Relaxed structures from a DFT study of gaseous MoOCl(OtBu); name: (tert-butoxo)chlorooxomolybdenum

They can include metastable forms and fragments. An ion may have rearranged or come apart. Learned potentials proposed many of the starting structures.

The neutral form of MoOCl(OtBu) (4 C, 1 Cl, 9 H, 1 Mo and 2 O atoms, triplet), relaxed in ωB97X-D3(BJ):
17
pbc="F F F"
Mo -0.133 2.185 1.61
O -0.951 3.371 0.795
Cl 0.643 2.693 3.706
C -1.329 -0.972 -0.071
C 0.075 -0.372 -0.144
C 0.241 0.495 -1.393
C 1.148 -1.456 -0.071
O 0.251 0.462 1.013
H -2.09 -0.176 -0.095
H -1.508 -1.645 -0.924
H -1.451 -1.546 0.86
H -0.52 1.292 -1.417
H 1.239 0.959 -1.407
H 0.129 -0.111 -2.306
H 1.063 -2.142 -0.928
H 2.151 -1.002 -0.084
H 1.041 -2.037 0.857

The cation of MoOCl(OtBu) (4 C, 1 Cl, 9 H, 1 Mo and 2 O atoms, charge +1, doublet), relaxed in ωB97X-D3(BJ):
17
pbc="F F F"
Mo -0.548 1.253 2.41
O 0.415 2.553 2.187
Cl -0.142 0.182 4.281
C -1.303 -0.621 -1.177
C -0.092 -0.184 -0.37
C 0.63 1.014 -0.958
C 0.833 -1.331 0.001
O -0.676 0.283 0.952
H -1.987 0.221 -1.359
H -0.954 -0.995 -2.151
H -1.845 -1.433 -0.672
H -0.06 1.853 -1.132
H 1.457 1.346 -0.311
H 1.061 0.726 -1.929
H 1.274 -1.738 -0.921
H 1.656 -0.988 0.646
H 0.282 -2.139 0.503

The anion of MoOCl(OtBu) (4 C, 1 Cl, 9 H, 1 Mo and 2 O atoms, charge -1, doublet), relaxed in ωB97X-D3(BJ):
17
pbc="F F F"
Mo -0.525 1.943 1.876
O -0.628 3.539 1.369
Cl -1.778 1.225 3.733
C -0.88 -1.206 0.14
C 0.264 -0.236 -0.189
C -0.1 0.609 -1.417
C 1.558 -1.019 -0.452
O 0.496 0.608 0.912
H -1.796 -0.633 0.355
H -1.076 -1.903 -0.693
H -0.628 -1.789 1.041
H -1.01 1.191 -1.202
H 0.713 1.322 -1.633
H -0.271 -0.019 -2.309
H 1.451 -1.707 -1.309
H 2.382 -0.318 -0.662
H 1.829 -1.605 0.441

The neutral form of MoCl(OtBu) (4 C, 1 Cl, 9 H, 1 Mo and 1 O atoms, quintet), relaxed in ωB97X-D3(BJ):
16
pbc="F F F"
Mo 2.616 0.76 0.908
Cl 4.195 1.269 -0.676
C -0.501 0.795 -1.131
C -0.226 0.047 0.174
C -1.479 -0.026 1.045
C 0.328 -1.353 -0.107
O 0.742 0.806 0.913
H -1.26 0.271 -1.733
H -0.863 1.812 -0.916
H 0.422 0.875 -1.728
H -1.84 0.988 1.275
H -2.281 -0.576 0.527
H -1.258 -0.54 1.993
H 0.577 -1.865 0.836
H 1.237 -1.296 -0.731
H -0.409 -1.967 -0.648

The cation of MoCl(OtBu) (4 C, 1 Cl, 9 H, 1 Mo and 1 O atoms, charge +1, quartet), relaxed in ωB97X-D3(BJ):
16
pbc="F F F"
Mo 2.494 1.252 0.853
Cl 4.381 0.18 0.499
C -0.792 0.783 -1.23
C -0.269 0.087 0.018
C -1.308 -0.026 1.122
C 0.439 -1.226 -0.279
O 0.783 1.009 0.567
H -1.588 0.166 -1.672
H -1.217 1.767 -0.985
H 0.002 0.904 -1.982
H -1.736 0.958 1.364
H -2.123 -0.678 0.774
H -0.878 -0.471 2.031
H 0.871 -1.663 0.636
H 1.23 -1.094 -1.035
H -0.288 -1.947 -0.681

The anion of MoCl(OtBu) (4 C, 1 Cl, 9 H, 1 Mo and 1 O atoms, charge -1, sextet), relaxed in ωB97X-D3(BJ):
16
pbc="F F F"
Mo 2.603 0.961 0.988
Cl 5.005 1.428 1.253
C -0.201 0.667 -1.299
C -0.279 0.03 0.103
C -1.724 0.136 0.627
C 0.114 -1.458 0.002
O 0.558 0.696 0.989
H -0.877 0.177 -2.023
H -0.465 1.735 -1.232
H 0.832 0.599 -1.679
H -2.007 1.198 0.71
H -2.449 -0.375 -0.033
H -1.784 -0.31 1.633
H 0.077 -1.917 1.004
H 1.148 -1.544 -0.369
H -0.552 -2.025 -0.674

The neutral form of MoO(OtBu) (4 C, 9 H, 1 Mo and 2 O atoms, quartet), relaxed in ωB97X-D3(BJ):
16
pbc="F F F"
Mo -1.692 -2.327 0.852
O -1.422 -3.858 0.224
C 1.34 -0.37 0.392
C -0.034 0.228 0.089
C -0.316 0.22 -1.415
C -0.162 1.638 0.666
O -1.024 -0.582 0.729
H 1.512 -0.4 1.479
H 1.408 -1.397 -0.002
H 2.14 0.229 -0.071
H -0.249 -0.807 -1.811
H 0.413 0.845 -1.954
H -1.326 0.608 -1.616
H -1.17 2.038 0.475
H 0.576 2.314 0.209
H 0.004 1.621 1.754

The cation of MoO(OtBu) (4 C, 9 H, 1 Mo and 2 O atoms, charge +1, triplet), relaxed in ωB97X-D3(BJ):
16
pbc="F F F"
Mo -1.165 0.092 -2.749
O 0.005 0.416 -3.843
C 1.295 0.048 -0.351
C -0.119 -0.043 0.208
C -0.369 -1.341 0.964
C -0.512 1.189 1.012
O -1.041 -0.074 -0.956
H 2.022 0.071 0.474
H 1.531 -0.826 -0.978
H 1.432 0.97 -0.94
H -1.417 -1.408 1.289
H -0.126 -2.215 0.341
H 0.272 -1.368 1.858
H -0.367 2.109 0.425
H -1.561 1.127 1.336
H 0.122 1.254 1.909

The anion of MoO(OtBu) (4 C, 9 H, 1 Mo and 2 O atoms, charge -1, triplet), relaxed in ωB97X-D3(BJ):
16
pbc="F F F"
Mo -1.694 -2.373 0.904
O -1.384 -4.023 0.604
C 1.332 -0.38 0.324
C -0.054 0.221 0.053
C -0.303 0.311 -1.46
C -0.162 1.613 0.691
O -1.038 -0.593 0.626
H 1.491 -0.474 1.41
H 1.391 -1.39 -0.112
H 2.135 0.245 -0.105
H -0.255 -0.697 -1.902
H 0.443 0.958 -1.955
H -1.31 0.715 -1.648
H -1.168 2.026 0.517
H 0.587 2.309 0.275
H -0.01 1.535 1.779
